Relaxed structures: amorphous Zr58Ti30Si12 oxide

A learned potential made each cell by melting and quenching, and DFT then relaxed it at 0 K.

A cell of the glass, with its volume free (O66Si4Ti10Zr19), relaxed in r2SCAN+rVV10:
99
Lattice="10.5565 0 0 0 10.5565 0 0 0 10.5565" pbc="T T T"
O 5.462 2.449 0.213
Si 5.722 0.87 0.27
O 1.193 2.974 0.422
O 3.568 4.232 0.614
O 6.938 4.621 0.612
O 0.084 0.538 0.87
O 9.946 7.782 0.87
O 2.762 1.045 1.012
Zr 8.728 1.16 1.12
O 9.288 5.056 1.063
O 1.519 5.62 1.11
Zr 3.463 9.626 1.082
Zr 3.632 6.416 1.31
O 2.257 7.992 1.298
O 5.407 0.018 1.667
Zr 2.645 2.82 1.92
Ti 7.697 5.603 1.935
O 7.236 7.39 1.918
O 7.533 2.309 2.099
O 4.639 8.096 2.128
O 8.134 9.913 2.106
Ti 9.042 8.282 2.293
Zr 0.199 5.314 2.592
O 4.484 2.761 2.79
Zr 6.198 9.03 2.957
O 4.016 5.491 3.122
O 9.111 6.476 3.211
O 2.683 9.729 3.274
O 1.71 1.595 3.414
O 9.657 3.773 3.392
O 6.965 4.734 3.436
O 10.434 8.961 3.36
O 1.587 4.014 3.486
O 9.701 1.33 3.582
Ti 5.068 4.063 3.773
O 1.307 6.595 3.815
Zr 7.884 2.637 3.979
O 8.021 8.585 4.23
Si 2.393 0.405 4.282
Ti 0.391 2.696 4.333
Ti 1.435 8.358 4.336
O 7.408 0.689 4.614
Zr 9.214 10.223 4.636
O 5.382 9.622 4.704
O 6.035 7.054 4.804
Zr 7.931 6.624 4.988
O 6.076 2.854 5.053
O 3.136 7.748 5.077
O 3.552 1 5.231
Zr 2.773 5.706 5.17
O 1.173 10.31 5.207
O 3.968 4.083 5.284
O 9.684 5.408 5.593
O 9.193 2.789 5.681
Zr 5.67 0.865 5.862
O 1.35 2.584 5.901
O 0.514 8.036 5.942
Zr 4.869 8.123 6.115
O 7.343 4.775 6.197
Si 8.877 4.204 6.365
O 9.412 10.375 6.616
O 4.437 6.032 6.721
O 1.633 5.514 6.772
O 8.487 7.366 6.832
Ti 2.706 1.958 7.002
Zr 5.408 4.156 6.977
O 4.526 2.312 7.189
O 5.061 9.935 7.225
O 7.078 1.313 7.297
Zr 0.677 9.739 7.304
Zr 10.499 6.353 7.379
O 2.464 0.192 7.544
O 3.393 8.083 7.712
O 9.436 4.34 7.849
O 6.082 7.444 7.947
Si 7.678 7.653 8.275
Zr 8.399 0.577 8.473
O 0.357 8.095 8.474
O 2.091 2.594 8.627
Ti 3.797 9.679 8.626
O 6.622 4.088 8.717
O 4.131 4.584 8.683
O 8.021 9.169 8.699
O 0.005 0.528 8.754
Ti 4.35 6.737 8.79
O 8.27 6.473 9.208
O 0.358 5.598 9.342
Zr 2.048 4.383 9.669
Zr 8.562 4.463 9.743
O 2.723 6.422 9.688
O 4.584 0.296 9.835
O 8.857 2.38 9.941
O 2.083 9.773 9.922
O 4.301 8.416 9.968
Ti 1.221 1.041 10.203
Ti 5.379 4.166 10.161
Zr 0.999 7.468 10.316
O 7.236 0.489 10.36
O 5.138 6.12 10.464

A cell of the glass, with its volume free (O66Si4Ti10Zr19), relaxed in r2SCAN+rVV10:
99
Lattice="10.7253 0 0 0 10.7253 0 0 0 10.7253" pbc="T T T"
O 5.005 3.297 0.006
O 9.581 1.326 0.303
O 4.567 0.634 0.386
O 7.427 7.814 0.432
O 2.277 6.756 0.579
O 4.676 8.457 0.592
O 9.331 6.117 0.736
O 5.425 5.931 0.792
Zr 6.639 4.139 1.175
O 9.095 9.836 1.199
O 1.4 3.873 1.33
Zr 0.563 5.845 1.42
O 1.067 10.384 1.408
Ti 4.447 2.283 1.467
Zr 8.081 1.09 1.577
Zr 8.86 7.998 1.77
O 8.384 3.198 2.024
Zr 3.885 6.713 1.997
Zr 4.632 10.019 2.002
O 6.046 2.29 2.183
O 0.164 7.787 2.151
O 3.904 3.925 2.274
O 6.626 10.362 2.308
O 3.129 8.612 2.512
O 3.415 1.056 2.609
Si 2.334 4.063 2.663
O 7.053 5.194 2.944
O 2.178 5.672 2.949
Zr 1.304 9.274 2.995
O 10.117 5.334 3.093
Ti 8.722 4.392 3.492
O 8.756 0.727 3.572
O 4.751 6.526 3.715
O 8.172 8.288 3.704
O 2.011 2.99 3.835
Si 2.64 1.495 4.019
O 4.904 9.864 4.068
O 1.431 0.392 4.153
O 10.499 9.119 4.526
Zr 6.888 10.331 4.458
O 9.626 3.098 4.699
Si 9.034 1.604 4.937
Zr 6.068 5.49 4.863
O 5.893 3.512 5.145
Si 9.121 8.411 5.052
O 2.3 8.797 5.098
O 3.697 1.334 5.202
O 8.274 5.147 5.23
O 7.471 1.486 5.451
O 1.003 5.747 5.693
O 8.282 9.576 5.844
O 6.653 7.281 5.899
Zr 3.916 10.155 5.941
Ti 0.589 10.348 5.868
O 10.073 0.919 5.972
O 9.421 7.196 6.062
Zr 2.444 7.043 6.154
Zr 10.183 4.674 6.294
O 5.911 10.18 6.301
O 4.094 5.847 6.408
Ti 6.705 2.954 6.706
O 2.036 0.272 6.787
O 6.585 4.948 6.991
Ti 7.677 6.556 7.114
O 0.068 9.264 7.23
O 3.61 8.562 7.264
O 8.472 3.142 7.372
O 0.643 3.647 7.534
Zr 7.353 9.879 7.808
O 5.184 3.204 7.945
O 6.808 1.277 8.045
O 1.405 7.089 7.995
Zr 4.842 5.246 8.142
O 9.439 5.779 8.068
O 8.309 8.092 8.138
O 4.142 0.233 8.237
Ti 10.226 7.842 8.166
Ti 2.187 0.687 8.591
O 6.426 6.494 8.75
O 8.92 10.661 8.855
O 2.889 4.731 9.001
O 0.519 1.303 9.124
Zr 8.647 1.897 9.137
O 5.983 9.153 9.147
Zr 3.957 9.091 9.171
Zr 5.214 1.71 9.342
O 3.996 6.98 9.257
O 2.924 2.171 9.386
Zr 1.208 3.404 9.375
Ti 2.193 6.319 9.5
O 2.088 9.908 9.624
O 9.871 3.474 9.83
O 10.422 8.362 9.849
Ti 9.204 5.143 9.857
O 0.579 5.412 10.022
O 7.544 4.502 10.157
Ti 5.992 7.351 10.345
O 7.099 1.719 10.517
Zr 10.656 10.362 10.517

A cell of the glass, with its volume free (O68Si4Ti10Zr20), relaxed in r2SCAN+rVV10:
102
Lattice="10.6319 0 0 0 10.6319 0 0 0 10.6319" pbc="T T T"
O 2.153 5.568 0.112
O 3.001 2.296 0.325
O 6.255 3.968 0.268
Si 8.942 6.772 0.307
O 9.69 8.176 0.29
Zr 1.152 1.648 0.5
O 4.948 9.445 0.627
O 2.21 10.326 0.65
O 10.087 0.143 0.675
O 7.365 9.701 0.673
O 10.142 5.815 0.883
O 0.624 3.489 1.066
O 7.537 6.857 1.118
Zr 4.679 2.547 1.153
O 7.631 1.636 1.482
O 4.974 6.901 1.524
Ti 8.627 0.044 1.755
Zr 3.156 5.998 1.841
O 4.412 4.429 1.874
Zr 6.386 5.207 1.928
Zr 6.295 8.471 1.99
O 8.22 4.086 2.144
Ti 1.682 9.809 2.354
O 4.714 1.14 2.518
Zr 10.224 4.493 2.456
O 2.378 7.932 2.486
O 1.246 1.085 2.553
O 0.067 9.165 2.918
O 1.43 5.459 2.991
O 8.054 9.18 3
O 9.416 6.269 3.337
O 9.164 0.866 3.409
O 2.699 3.173 3.547
O 6.527 6.768 3.537
Zr 0.559 7.295 3.592
Zr 7.909 2.604 3.693
O 6.241 4.014 3.717
O 5.232 9.452 3.694
O 2.734 10.078 3.783
Si 5.222 0.489 3.905
O 9.933 3.324 4.044
O 3.742 6.133 3.986
O 6.681 1.046 4.293
Zr 2.119 1.443 4.34
Ti 8.123 7.045 4.526
Zr 3.604 8.227 4.656
Zr 9.217 9.878 4.679
Ti 2.369 4.48 4.757
O 4.161 1.052 5.065
Zr 5.446 5.363 5.085
O 9.916 7.924 5.088
O 1.731 7.733 5.196
O 0.647 10.53 5.289
O 0.659 5.336 5.443
O 7.573 8.568 5.478
O 7.656 5.7 5.587
O 1.37 2.948 5.655
O 3.84 4.309 5.743
O 8.314 2.948 5.767
Ti 10.214 3.597 5.95
O 4.875 7.271 5.985
O 3.142 9.548 6.348
Si 1.555 9.973 6.535
O 8.607 10.569 6.465
Zr 0.445 6.876 6.831
O 5.947 2.03 7.085
Zr 4.326 0.784 7.187
O 1.964 0.87 7.165
O 10.161 2.083 7.241
O 5.847 5.102 7.164
Zr 7.91 1.623 7.308
O 9.061 7.286 7.331
O 9.806 4.738 7.393
O 2.629 6.645 7.411
Ti 7.759 8.778 7.379
O 0.684 9.023 7.519
Zr 7.906 5.568 7.736
Ti 4.818 6.743 7.826
O 6.269 10.125 7.782
O 3.71 2.429 8.048
Si 0.907 1.818 8.07
O 6.622 7.348 8.105
Zr 5.205 3.576 8.52
O 7.374 3.58 8.557
O 0.614 6.359 8.817
O 8.713 9.391 8.797
O 1.245 3.139 8.937
O 4.193 5.334 8.968
O 4.068 10.514 9.053
Ti 2.479 6.659 9.233
O 4.129 7.808 9.233
O 0.655 0.72 9.257
O 7.895 1.15 9.336
O 8.678 5.861 9.62
Zr 10.527 9.399 9.622
Zr 0.127 4.643 9.829
Zr 6.24 10.518 9.781
O 1.802 8.339 9.881
O 5.615 1.808 10.064
O 9.372 3.191 10.17
Ti 3.44 9.328 10.202
Ti 7.708 2.719 10.385

A cell of the glass, with its volume free (O66Si4Ti10Zr19), relaxed in r2SCAN+rVV10:
99
Lattice="10.6231 0 0 0 10.6231 0 0 0 10.6231" pbc="T T T"
Zr 6.47 6.402 0.111
O 5.594 4.305 0.279
O 8.198 5.339 0.286
Zr 1.344 3.466 0.422
O 2.834 4.955 0.542
Zr 8.877 1.077 0.7
O 3.102 2.367 0.665
O 2.158 8.324 0.751
Si 2.742 9.875 0.769
O 7.052 0.237 1.133
O 4.339 10.005 1.137
O 4.68 6.966 1.195
O 10.369 2.528 1.321
Zr 0.092 8.895 1.417
O 1.645 0.016 1.641
Zr 9.283 4.299 1.623
Zr 4.368 3.673 1.698
O 9.504 7.413 1.922
O 7.978 2.81 2.051
O 0.723 4.872 2.079
O 9.751 10.595 2.221
O 6.959 6.839 2.274
O 5.229 2.001 2.433
Si 8.423 6.916 3.037
Ti 5.207 7.535 2.98
Zr 5.127 0.092 3.097
O 5.72 4.343 3.149
O 3.801 8.809 3.323
O 0.868 8.961 3.331
O 3.069 4.429 3.38
Si 1.548 5.152 3.44
O 8.892 5.37 3.413
O 1.766 2.028 3.481
Zr 0.563 0.395 3.645
Ti 6.969 2.611 3.642
O 6.261 9.016 3.615
O 1.791 6.597 4.042
O 6.907 0.799 4.087
O 4.83 6.45 4.312
O 8.406 7.78 4.382
O 0.659 4.365 4.6
Zr 2.33 8.426 4.636
O 4.145 0.679 4.671
O 8.453 2.988 4.663
Ti 4.668 4.56 4.669
O 9.508 10.271 4.81
Ti 1.696 2.84 5.069
Zr 7.644 9.491 5.097
O 5.849 3.167 5.221
O 1.528 10.173 5.357
O 0.416 1.72 5.641
Zr 9.214 4.527 5.573
O 3.477 3.225 5.715
O 7.558 5.429 6.065
Zr 4.933 1.625 6.232
O 3.778 8.83 6.299
Ti 10.382 9.949 6.426
O 6.041 10.398 6.355
O 4.441 5.322 6.573
O 6.329 7.985 6.603
O 1.048 8.235 6.688
O 9.139 0.826 7.007
O 1.453 3.568 7.006
O 8.968 8.91 7.028
Si 5.248 9.121 6.984
O 10.238 5.742 7.175
Zr 6.21 6.071 7.351
O 9.191 3.437 7.536
Ti 3.072 4.322 7.484
O 3.458 0.987 7.608
O 6.397 2.146 7.706
Zr 0.206 2.081 7.785
Zr 2.549 9.655 7.831
O 0.774 0.032 7.868
Ti 0.837 6.907 7.986
Ti 8.055 1.48 8.264
O 2.215 5.608 8.506
O 4.819 9.359 8.527
O 4.085 3.378 8.631
O 6.915 4.585 8.611
O 7.722 6.804 8.725
Zr 9.039 5.135 8.865
O 2.299 7.98 8.884
O 7.473 10.451 8.928
Zr 8.581 8.651 9.078
O 4.981 6.49 9.219
O 1.595 2.438 9.299
O 10.234 7.239 9.281
O 9.657 1.532 9.414
Ti 6.055 3.148 9.421
Ti 3.337 1.677 9.46
O 5.118 1.442 9.925
O 2.73 10.496 9.854
O 7.558 2.422 10.036
O 10.421 4.463 10.159
Zr 3.244 6.692 10.242
Zr 5.915 10.171 10.326
O 6.944 8.386 10.45
O 9.619 9.685 10.497

A cell of the glass, with its volume free (O66Si4Ti10Zr19), relaxed in r2SCAN+rVV10:
99
Lattice="10.6132 0 0 0 10.6132 0 0 0 10.6132" pbc="T T T"
O 3.014 8.966 0.11
O 9.857 8.66 0.22
Ti 3.941 1.808 0.453
O 7.688 7.203 0.454
Ti 9.606 6.927 1.061
O 7.448 3.361 1.214
O 3.06 6.51 1.182
Ti 9.385 10.197 1.318
O 0.564 5.88 1.545
O 5.082 8.407 1.62
Si 3.719 9.263 1.552
O 4.11 0.213 1.746
O 7.846 0.691 1.681
Zr 4.023 4.732 1.727
O 4.405 2.622 2.155
Zr 6.68 7.392 2.168
O 0.063 0.213 2.289
O 2.177 4.007 2.274
O 9.994 3.628 2.414
Si 0.685 4.52 2.469
O 5.891 5.463 2.492
O 0.044 8.065 2.464
O 8.149 8.985 2.626
O 8.681 6.47 2.671
O 2.622 8.94 2.721
Zr 8.083 3.524 3.048
Zr 2.008 6.951 2.951
Zr 4.528 1.096 3.606
O 3.671 6.015 3.67
O 6.391 2.017 3.754
Ti 9.513 7.91 3.834
Zr 7.699 0.169 3.853
O 0.781 5.356 3.923
Zr 0.989 10.149 4.022
O 5.768 10.044 4.128
O 2.636 0.798 4.185
O 8.763 1.956 4.152
O 6.385 7.368 4.19
Ti 5.533 5.642 4.369
O 9.52 9.688 4.525
O 7.104 4.493 4.633
O 1.032 8.073 4.635
O 0.429 1.354 5.028
O 4.671 4.085 5.047
O 9.437 6.639 5.325
O 3.547 8.591 5.485
Zr 6.208 2.861 5.648
O 4.567 1.549 5.745
Zr 5.495 8.516 5.68
O 7.556 0.662 5.914
Zr 0.461 5.062 5.928
Zr 2.176 1.559 6.131
O 2.05 3.692 6.079
O 9.571 3.761 6.128
O 5.062 6.438 6.095
Zr 9.455 1.701 6.18
O 7.679 8.456 6.25
O 1.464 10.058 6.186
Ti 2.022 8.335 6.359
O 2.041 6.321 6.46
Zr 3.615 4.998 6.586
Si 8.83 7.354 6.664
O 7.579 2.917 7.132
O 5.634 9.981 7.146
O 10.22 7.921 7.351
O 9.329 0.033 7.591
O 0.562 1.984 7.571
O 4.915 3.301 7.594
O 8.087 6.213 7.553
Ti 7.513 10.075 7.556
O 3.088 0.844 7.824
Ti 8.541 4.235 8.004
O 10.452 5.05 7.959
Zr 5.115 1.201 8.104
O 2.686 8.575 8.204
O 3.76 5.334 8.53
O 7.043 0.699 8.84
O 8.001 8.696 8.783
O 5.229 7.7 8.864
Zr 10.045 9.218 8.866
O 6.931 4.699 8.992
Ti 2.753 10.143 9.18
O 0.967 10.452 9.212
O 9.05 2.98 9.309
Zr 6.889 6.832 9.269
Ti 5.093 4.207 9.383
Zr 0.451 1.976 9.546
Si 0.425 5.33 9.482
O 1.492 6.528 9.49
O 4.414 0.316 9.795
Zr 3.458 7.009 9.79
O 5.649 2.402 9.962
O 0.912 3.881 10.009
O 9.619 5.852 10.157
O 9.501 0.691 10.392
Zr 7.688 1.905 10.52
O 5.203 5.736 10.547
O 2.247 1.482 10.575
O 3.709 3.678 10.583

A cell of the glass, with its volume free (O68Si4Ti10Zr20), relaxed in r2SCAN+rVV10:
102
Lattice="10.7582 0 0 0 10.7582 0 0 0 10.7582" pbc="T T T"
Zr 7.545 0.507 0.124
Ti 0.886 4.971 0.124
O 5.504 6.631 0.086
O 7.923 2.548 0.252
Ti 1.3 7.895 0.301
O 5.208 3.182 0.386
Zr 0.161 10.756 0.401
O 10.136 4.279 0.809
O 0.292 1.935 0.898
O 3.03 7.263 0.872
O 5.143 9.402 0.894
Ti 3.565 2.535 0.96
O 2.332 4.209 1.091
O 7.314 5.156 1.315
O 9.057 10.532 1.38
O 0.74 6.51 1.494
O 3.741 0.865 1.59
O 0.95 9.219 1.63
O 6.536 0.996 1.887
Zr 6.652 3.053 1.906
O 9.033 7.189 2.152
Ti 5.088 10.425 2.321
Zr 2.632 5.876 2.474
O 4.472 3.094 2.64
Zr 10.576 3.087 2.627
Si 8.146 5.943 2.66
O 8.617 2.414 2.782
Zr 10.699 7.881 3.072
O 4.391 5.779 3.186
Zr 8.667 0.232 3.329
O 10.704 0.993 3.309
O 9.16 4.82 3.34
O 6.868 9.781 3.35
O 1.172 4.702 3.526
O 6.652 3.929 3.747
O 7.055 6.48 3.735
O 2.082 7.459 3.707
O 4.238 9.491 3.661
O 2.517 1.914 3.994
Si 4.049 2.377 4.038
O 9.756 9.368 4.03
O 5.175 1.294 4.422
Zr 5.555 5.482 4.712
O 10.42 2.971 4.794
Zr 8.309 3.319 4.818
Ti 3.076 8.616 4.765
O 7.907 1.271 4.947
O 10.513 7.024 4.917
Ti 6.382 8.886 4.881
O 1.811 9.876 4.927
Zr 1.026 1.022 5.032
O 4.222 3.547 5.193
O 5.012 7.613 5.23
Zr 0.232 4.988 5.37
O 7.872 8.386 5.637
Ti 6.268 1.493 6.02
O 3.607 5.704 6.034
O 10.255 0.076 6.147
O 9.046 4.819 6.064
Zr 9.809 8.643 6.119
O 5.976 10.165 6.161
O 6.824 3.242 6.284
O 1.724 3.577 6.269
Si 3.238 4.176 6.364
O 6.133 5.875 6.758
O 3.186 8.375 6.752
O 2.186 0.946 6.913
O 1.058 5.889 7.013
Ti 4.676 7.086 7.181
O 5.098 1.452 7.444
O 7.619 0.996 7.545
O 0.772 8.591 7.511
O 9.117 7.087 7.621
Ti 9.357 0.64 7.701
Zr 7.939 5.424 7.706
O 3.634 3.665 7.847
O 9.027 9.569 7.846
O 10.514 2.111 7.981
Zr 2.294 9.988 8.01
Ti 1.721 7.055 8.103
Zr 5.993 10.29 8.231
Zr 1.81 2.381 8.325
O 5.673 8.129 8.309
O 3.556 6.616 8.61
O 8.836 4.045 8.734
O 4.119 10.003 8.908
Zr 5.168 2.823 9.059
O 6.333 4.58 9.35
Zr 8.835 8.22 9.319
O 1.33 0.442 9.41
O 0.89 3.788 9.51
O 2.295 8.584 9.639
O 5.998 1.059 9.711
O 0.854 6.466 9.71
O 9.363 0.739 9.76
O 7.934 6.439 9.796
O 7.321 9.533 9.77
O 3.292 2.27 9.862
Zr 9.707 2.865 9.945
Zr 4.345 8.12 10.201
O 10.438 8.814 10.295
Si 6.719 5.662 10.546
